Relaxed structures from a DFT study of NH3 adsorbed on 4H-SiC(000-1), with one H on each top C atom

They can include metastable forms and reference structures, such as a clean host or a free molecule. Learned potentials proposed many of the starting structures, and made any amorphous part.

A slab (C48H27NSi48), relaxed in r2SCAN+rVV10 with the first 36 atoms held:
124
Lattice="10.6518 0 0 -5.3259 9.2248 0 0 0 28" pbc="T T F"
H 0 0 5
H 5.326 0 5
H 2.663 1.537 5
H 7.989 1.537 5
H 0 3.075 5
H 5.326 3.075 5
H -2.663 4.612 5
H 2.663 4.612 5
H 0 6.15 5
H 5.326 6.15 5
H -2.663 7.687 5
H 2.663 7.687 5
Si 0 0 6.491
Si 5.326 0 6.491
Si 2.663 1.537 6.491
Si 7.989 1.537 6.491
Si 0 3.075 6.491
Si 5.326 3.075 6.491
Si -2.663 4.612 6.491
Si 2.663 4.612 6.491
Si 0 6.15 6.491
Si 5.326 6.15 6.491
Si -2.663 7.687 6.491
Si 2.663 7.687 6.491
C 3.551 0 7.114
C 8.877 0 7.114
C 0.888 1.537 7.114
C 6.213 1.537 7.114
C -1.775 3.075 7.114
C 3.551 3.075 7.114
C 0.888 4.612 7.114
C 6.213 4.612 7.114
C -1.775 6.15 7.114
C 3.551 6.15 7.114
C -4.438 7.687 7.114
C 0.888 7.687 7.114
Si 3.551 0 9.005
Si 8.877 0 9.005
Si 0.888 1.537 9.005
Si 6.214 1.537 9.005
Si -1.775 3.075 9.005
Si 3.551 3.075 9.005
Si 0.888 4.612 9.005
Si 6.214 4.612 9.005
Si -1.775 6.15 9.005
Si 3.551 6.15 9.005
Si -4.438 7.687 9.005
Si 0.888 7.687 9.005
C 0 0 9.639
C 5.326 0 9.64
C 2.663 1.537 9.639
C 7.989 1.537 9.639
C 0 3.075 9.639
C 5.326 3.075 9.639
C -2.663 4.612 9.639
C 2.663 4.612 9.639
C 0 6.149 9.639
C 5.326 6.15 9.64
C -2.663 7.687 9.639
C 2.663 7.687 9.64
Si 0 0 11.523
Si 5.326 0 11.523
Si 2.663 1.537 11.522
Si 7.989 1.537 11.523
Si 0 3.075 11.523
Si 5.326 3.075 11.522
Si -2.663 4.612 11.522
Si 2.663 4.612 11.522
Si 0 6.149 11.522
Si 5.326 6.15 11.523
Si -2.663 7.687 11.522
Si 2.663 7.687 11.523
C 1.776 0 12.15
C 7.102 0 12.155
C -0.888 1.537 12.153
C 4.439 1.537 12.153
C 1.775 3.075 12.153
C 7.101 3.075 12.152
C -0.888 4.612 12.153
C 4.438 4.612 12.153
C -3.55 6.15 12.153
C 1.775 6.149 12.151
C -0.887 7.687 12.153
C 4.438 7.687 12.155
Si 1.775 0 14.041
Si 7.1 -0.001 14.045
Si -0.884 1.537 14.044
Si 4.437 1.537 14.044
Si 1.775 3.074 14.044
Si 7.101 3.076 14.041
Si -0.887 4.611 14.044
Si 4.438 4.611 14.044
Si -3.549 6.15 14.043
Si 1.774 6.148 14.04
Si -0.888 7.686 14.044
Si 4.441 7.689 14.047
C 0.003 0.001 14.64
C 5.325 -0.001 14.641
C 2.663 1.537 14.64
C 7.989 1.538 14.64
C 0.001 3.075 14.641
C 5.327 3.074 14.64
C -2.663 4.612 14.64
C 2.663 4.612 14.639
C 0 6.149 14.64
C 5.327 6.149 14.641
C -2.663 7.687 14.639
C 2.662 7.685 14.639
H 0.017 0.014 15.74
H 5.322 -0.001 15.743
H 2.657 1.533 15.741
H 7.985 1.562 15.741
H 0.001 3.069 15.742
H 5.327 3.075 15.741
H -2.663 4.611 15.741
H 2.661 4.612 15.741
H 0.002 6.149 15.741
H 5.333 6.143 15.743
H -2.666 7.691 15.741
H 2.649 7.67 15.74
H 8.777 0.032 17.262
H 4.299 7.943 17.683
N 4.09 8.895 17.962
H 3.571 8.836 18.83

A slab (C48H27NSi48), relaxed in r2SCAN+rVV10 with the first 36 atoms held:
124
Lattice="10.6518 0 0 -5.3259 9.2248 0 0 0 28" pbc="T T F"
H 0 0 5
H 5.326 0 5
H 2.663 1.537 5
H 7.989 1.537 5
H 0 3.075 5
H 5.326 3.075 5
H -2.663 4.612 5
H 2.663 4.612 5
H 0 6.15 5
H 5.326 6.15 5
H -2.663 7.687 5
H 2.663 7.687 5
Si 0 0 6.491
Si 5.326 0 6.491
Si 2.663 1.537 6.491
Si 7.989 1.537 6.491
Si 0 3.075 6.491
Si 5.326 3.075 6.491
Si -2.663 4.612 6.491
Si 2.663 4.612 6.491
Si 0 6.15 6.491
Si 5.326 6.15 6.491
Si -2.663 7.687 6.491
Si 2.663 7.687 6.491
C 3.551 0 7.114
C 8.877 0 7.114
C 0.888 1.537 7.114
C 6.213 1.537 7.114
C -1.775 3.075 7.114
C 3.551 3.075 7.114
C 0.888 4.612 7.114
C 6.213 4.612 7.114
C -1.775 6.15 7.114
C 3.551 6.15 7.114
C -4.438 7.687 7.114
C 0.888 7.687 7.114
Si 3.551 0 9.005
Si 8.877 0 9.005
Si 0.888 1.537 9.005
Si 6.214 1.537 9.005
Si -1.775 3.075 9.005
Si 3.551 3.075 9.005
Si 0.888 4.612 9.005
Si 6.214 4.612 9.005
Si -1.775 6.15 9.005
Si 3.551 6.15 9.005
Si -4.438 7.687 9.005
Si 0.888 7.687 9.005
C 0 0 9.639
C 5.326 0 9.639
C 2.663 1.537 9.639
C 7.989 1.537 9.639
C 0 3.075 9.639
C 5.326 3.075 9.64
C -2.663 4.612 9.64
C 2.663 4.612 9.639
C 0 6.149 9.64
C 5.326 6.15 9.639
C -2.663 7.687 9.639
C 2.663 7.687 9.639
Si 0 0 11.523
Si 5.326 0 11.523
Si 2.663 1.537 11.522
Si 7.989 1.537 11.523
Si 0 3.075 11.523
Si 5.326 3.075 11.523
Si -2.663 4.612 11.523
Si 2.663 4.612 11.522
Si 0 6.149 11.523
Si 5.326 6.15 11.522
Si -2.663 7.688 11.522
Si 2.663 7.687 11.523
C 1.775 0 12.153
C 7.101 0 12.152
C -0.888 1.537 12.153
C 4.439 1.537 12.153
C 1.776 3.075 12.151
C 7.102 3.075 12.154
C -0.888 4.612 12.155
C 4.439 4.612 12.153
C 1.776 6.149 12.153
C -3.551 6.15 12.151
C -0.888 7.687 12.153
C 4.438 7.687 12.153
Si 1.775 0.001 14.044
Si -0.885 1.538 14.045
Si 4.437 1.537 14.044
Si 1.775 3.074 14.042
Si 7.1 3.075 14.044
Si -0.886 4.61 14.047
Si 4.438 4.612 14.044
Si 1.777 6.149 14.044
Si -3.551 6.151 14.041
Si -0.888 7.688 14.044
Si 4.439 7.688 14.044
Si 1.775 9.224 14.042
C 0 0 14.641
C 5.326 0 14.64
C 2.663 1.538 14.64
C 7.989 1.537 14.641
C 0.002 3.074 14.64
C 5.326 3.075 14.641
C -2.664 4.614 14.639
C 2.663 4.612 14.64
C 5.326 6.15 14.64
C 0 6.15 14.642
C -2.663 7.687 14.64
C 2.663 7.687 14.64
H 0.001 0.005 15.742
H 5.327 0 15.742
H 2.658 1.541 15.741
H 7.986 1.52 15.742
H 0.02 3.062 15.741
H 5.323 3.075 15.743
H 2.66 4.608 15.741
H 7.973 4.627 15.74
H 0.008 6.156 15.743
H 5.328 6.15 15.741
H -2.666 7.687 15.741
H 2.663 7.688 15.742
H 8.83 3.107 17.346
H -0.99 4.468 17.625
N -1.159 3.535 17.984
H -1.639 3.649 18.869

A slab (C48H27NSi48), relaxed in r2SCAN+rVV10 with the first 36 atoms held:
124
Lattice="10.6518 0 0 -5.3259 9.2248 0 0 0 28" pbc="T T F"
H 0 0 5
H 5.326 0 5
H 2.663 1.537 5
H 7.989 1.537 5
H 0 3.075 5
H 5.326 3.075 5
H -2.663 4.612 5
H 2.663 4.612 5
H 0 6.15 5
H 5.326 6.15 5
H -2.663 7.687 5
H 2.663 7.687 5
Si 0 0 6.491
Si 5.326 0 6.491
Si 2.663 1.537 6.491
Si 7.989 1.537 6.491
Si 0 3.075 6.491
Si 5.326 3.075 6.491
Si -2.663 4.612 6.491
Si 2.663 4.612 6.491
Si 0 6.15 6.491
Si 5.326 6.15 6.491
Si -2.663 7.687 6.491
Si 2.663 7.687 6.491
C 3.551 0 7.114
C 8.877 0 7.114
C 0.888 1.537 7.114
C 6.213 1.537 7.114
C -1.775 3.075 7.114
C 3.551 3.075 7.114
C 0.888 4.612 7.114
C 6.213 4.612 7.114
C -1.775 6.15 7.114
C 3.551 6.15 7.114
C -4.438 7.687 7.114
C 0.888 7.687 7.114
Si 3.551 0 9.005
Si 8.877 0 9.005
Si 0.888 1.537 9.005
Si 6.214 1.537 9.005
Si -1.775 3.075 9.005
Si 3.551 3.075 9.005
Si 0.888 4.612 9.005
Si 6.214 4.612 9.005
Si -1.775 6.15 9.005
Si 3.551 6.15 9.005
Si -4.438 7.687 9.005
Si 0.888 7.687 9.005
C 0 0 9.64
C 5.326 0 9.639
C 2.663 1.537 9.64
C 7.989 1.537 9.639
C 0 3.075 9.639
C 5.326 3.075 9.64
C -2.663 4.612 9.639
C 2.663 4.612 9.639
C 0 6.15 9.639
C 5.326 6.15 9.639
C -2.663 7.687 9.64
C 2.663 7.687 9.639
Si 0.001 0 11.523
Si 5.326 -0.001 11.523
Si 2.663 1.537 11.523
Si 7.989 1.538 11.522
Si 0 3.075 11.522
Si 5.326 3.075 11.523
Si -2.663 4.612 11.522
Si 2.663 4.613 11.522
Si 0 6.15 11.523
Si 5.326 6.149 11.522
Si -2.663 7.687 11.523
Si 2.664 7.687 11.522
C 1.776 0 12.155
C 7.102 0 12.152
C -0.887 1.537 12.153
C 4.439 1.537 12.154
C 1.775 3.075 12.151
C 7.102 3.075 12.153
C -0.887 4.612 12.153
C 4.439 4.612 12.153
C -3.551 6.149 12.151
C 1.776 6.15 12.153
C -0.887 7.687 12.153
C 4.439 7.687 12.153
Si 7.103 -0.001 14.041
Si -0.887 1.538 14.044
Si 4.439 1.539 14.045
Si 1.775 3.076 14.041
Si 7.102 3.076 14.044
Si -0.888 4.613 14.044
Si 4.439 4.613 14.044
Si -3.55 6.15 14.042
Si 1.775 6.15 14.045
Si -0.889 7.684 14.045
Si 4.439 7.686 14.044
Si -3.55 9.222 14.047
C 0 0 14.642
C 5.327 -0.001 14.64
C 2.662 1.539 14.639
C 7.989 1.537 14.64
C 0.001 3.075 14.64
C 5.327 3.075 14.642
C -2.663 4.613 14.64
C 2.663 4.612 14.64
C 0 6.149 14.641
C 5.327 6.15 14.64
C -2.663 7.685 14.64
C 2.663 7.687 14.64
H 7.989 1.536 15.741
H 2.656 1.558 15.74
H 0.001 3.077 15.741
H 5.327 3.078 15.743
H -2.663 4.618 15.741
H 2.662 4.611 15.741
H -0.005 6.151 15.743
H 5.331 6.15 15.741
H -2.66 7.663 15.741
H 2.662 7.688 15.741
H 0.024 9.217 15.741
H 5.319 9.222 15.743
H 3.638 0.055 17.248
H 2.102 0.005 17.756
N -2.287 8.913 17.979
H 3.306 0.158 18.837

A slab (C48H27NSi48), relaxed in r2SCAN+rVV10 with the first 36 atoms held:
124
Lattice="10.6518 0 0 -5.3259 9.2248 0 0 0 28" pbc="T T F"
H 0 0 5
H 5.326 0 5
H 2.663 1.537 5
H 7.989 1.537 5
H 0 3.075 5
H 5.326 3.075 5
H -2.663 4.612 5
H 2.663 4.612 5
H 0 6.15 5
H 5.326 6.15 5
H -2.663 7.687 5
H 2.663 7.687 5
Si 0 0 6.491
Si 5.326 0 6.491
Si 2.663 1.537 6.491
Si 7.989 1.537 6.491
Si 0 3.075 6.491
Si 5.326 3.075 6.491
Si -2.663 4.612 6.491
Si 2.663 4.612 6.491
Si 0 6.15 6.491
Si 5.326 6.15 6.491
Si -2.663 7.687 6.491
Si 2.663 7.687 6.491
C 3.551 0 7.114
C 8.877 0 7.114
C 0.888 1.537 7.114
C 6.213 1.537 7.114
C -1.775 3.075 7.114
C 3.551 3.075 7.114
C 0.888 4.612 7.114
C 6.213 4.612 7.114
C -1.775 6.15 7.114
C 3.551 6.15 7.114
C -4.438 7.687 7.114
C 0.888 7.687 7.114
Si 3.551 0 9.005
Si 8.877 0 9.005
Si 0.888 1.537 9.005
Si 6.214 1.537 9.005
Si -1.775 3.075 9.005
Si 3.551 3.075 9.005
Si 0.888 4.612 9.005
Si 6.214 4.612 9.005
Si -1.775 6.15 9.005
Si 3.551 6.15 9.005
Si -4.438 7.687 9.005
Si 0.888 7.687 9.005
C 0 0 9.639
C 5.326 0 9.639
C 2.663 1.537 9.639
C 7.989 1.537 9.639
C 0 3.075 9.639
C 5.326 3.075 9.64
C -2.663 4.612 9.64
C 2.663 4.612 9.639
C 0 6.149 9.64
C 5.326 6.15 9.639
C -2.663 7.687 9.639
C 2.663 7.687 9.639
Si 0 0 11.523
Si 5.326 0 11.523
Si 2.663 1.537 11.522
Si 7.99 1.537 11.523
Si 0 3.075 11.523
Si 5.326 3.075 11.523
Si -2.662 4.612 11.523
Si 2.664 4.612 11.522
Si 0 6.149 11.523
Si 5.326 6.15 11.522
Si -2.663 7.688 11.522
Si 2.663 7.687 11.523
C 1.776 0 12.153
C 7.101 0 12.152
C -0.888 1.537 12.153
C 4.439 1.537 12.153
C 1.777 3.075 12.151
C 7.102 3.075 12.154
C -0.887 4.612 12.155
C 4.439 4.612 12.153
C 1.776 6.15 12.153
C -3.55 6.15 12.151
C -0.887 7.687 12.153
C 4.439 7.687 12.153
Si 1.775 0.001 14.044
Si -0.884 1.538 14.045
Si 4.438 1.537 14.044
Si 1.775 3.075 14.041
Si 7.1 3.075 14.044
Si -0.885 4.61 14.047
Si 4.438 4.613 14.044
Si 1.777 6.149 14.044
Si -3.551 6.151 14.041
Si -0.888 7.688 14.044
Si 4.439 7.688 14.044
Si 1.775 9.224 14.042
C 0.001 0 14.641
C 5.327 0 14.64
C 2.663 1.538 14.64
C 7.99 1.537 14.641
C 0.003 3.074 14.64
C 5.326 3.075 14.641
C -2.664 4.614 14.639
C 2.663 4.612 14.64
C 5.327 6.15 14.64
C 0.001 6.15 14.642
C -2.663 7.687 14.64
C 2.663 7.687 14.64
H 0.002 0.005 15.742
H 5.327 0 15.742
H 2.658 1.541 15.741
H 7.986 1.521 15.742
H 0.021 3.062 15.741
H 5.323 3.075 15.743
H 2.659 4.608 15.741
H 7.973 4.626 15.74
H 0.009 6.157 15.744
H 5.328 6.15 15.741
H -2.665 7.688 15.741
H 2.663 7.688 15.742
H 8.845 3.116 17.353
H -0.974 4.48 17.615
N -1.135 3.547 17.978
H -1.599 3.66 18.872
